Relaxed crystal structures

AlTi3N4 (Pm-3m), relaxed in r2SCAN:
{"group": "Pm-3m", "cell": {"a": 4.201}, "sites": [["Al", "1a", 0, 0, 0], ["Ti", "3c", 0, 0.5, 0.5], ["N", "1b", 0.5, 0.5, 0.5], ["N", "3d", 0.5, 0, 0]]}

AlHf3N4 (Pm-3m), relaxed in r2SCAN:
{"group": "Pm-3m", "cell": {"a": 4.468}, "sites": [["Al", "1a", 0, 0, 0], ["Hf", "3c", 0, 0.5, 0.5], ["N", "1b", 0.5, 0.5, 0.5], ["N", "3d", 0.5, 0, 0]]}

ScHf3N4 (Pm-3m), relaxed in r2SCAN:
{"group": "Pm-3m", "cell": {"a": 4.513}, "sites": [["Sc", "1a", 0, 0, 0], ["Hf", "3c", 0, 0.5, 0.5], ["N", "1b", 0.5, 0.5, 0.5], ["N", "3d", 0.5, 0, 0]]}

GaTi3N4 (Pm-3m), relaxed in r2SCAN:
{"group": "Pm-3m", "cell": {"a": 4.247}, "sites": [["Ga", "1a", 0, 0, 0], ["Ti", "3c", 0, 0.5, 0.5], ["N", "1b", 0.5, 0.5, 0.5], ["N", "3d", 0.5, 0, 0]]}

AlZr3N4 (Pm-3m), relaxed in r2SCAN:
{"group": "Pm-3m", "cell": {"a": 4.519}, "sites": [["Al", "1a", 0, 0, 0], ["Zr", "3c", 0, 0.5, 0.5], ["N", "1b", 0.5, 0.5, 0.5], ["N", "3d", 0.5, 0, 0]]}

GaZr3N4 (Pm-3m), relaxed in r2SCAN:
{"group": "Pm-3m", "cell": {"a": 4.558}, "sites": [["Ga", "1a", 0, 0, 0], ["Zr", "3c", 0, 0.5, 0.5], ["N", "1b", 0.5, 0.5, 0.5], ["N", "3d", 0.5, 0, 0]]}
